Relaxed point defects in LuNiIn (P-62m)

Each is one defect in a periodic cell, named by the atoms that it adds and removes. Nearby atoms may have rearranged, and its site needn't be the most stable one. Unless it was free, the lattice is the bulk crystal's, which may come from another functional.

One interstitial H atom (HIn6Lu6Ni6), relaxed in r2SCAN with the lattice free:
19
Lattice="3.6649 6.3479 0.0001 3.665 -6.3479 -0.0001 0 0.0001 -7.3775" pbc="T T T"
H 3.619 -2.125 -7.347
Lu 2.947 0.036 -7.347
Ni 7.284 -0.009 -7.347
Lu 5.75 2.561 -7.347
Lu 2.161 3.725 -7.347
Ni 3.619 -2.125 -5.609
In 4.565 -4.731 -5.496
In 5.404 -0.002 -5.496
Ni 3.619 2.107 -5.47
In 4.554 4.707 -5.495
Lu 2.161 -3.725 -3.658
Lu 5.734 -2.587 -3.658
Lu 2.962 -0.062 -3.658
Ni 7.284 -0.009 -3.658
In 4.565 -4.731 -1.821
In 5.404 -0.002 -1.821
Ni 3.619 2.107 -1.846
In 4.554 4.707 -1.821
Ni 3.619 -2.125 -1.708
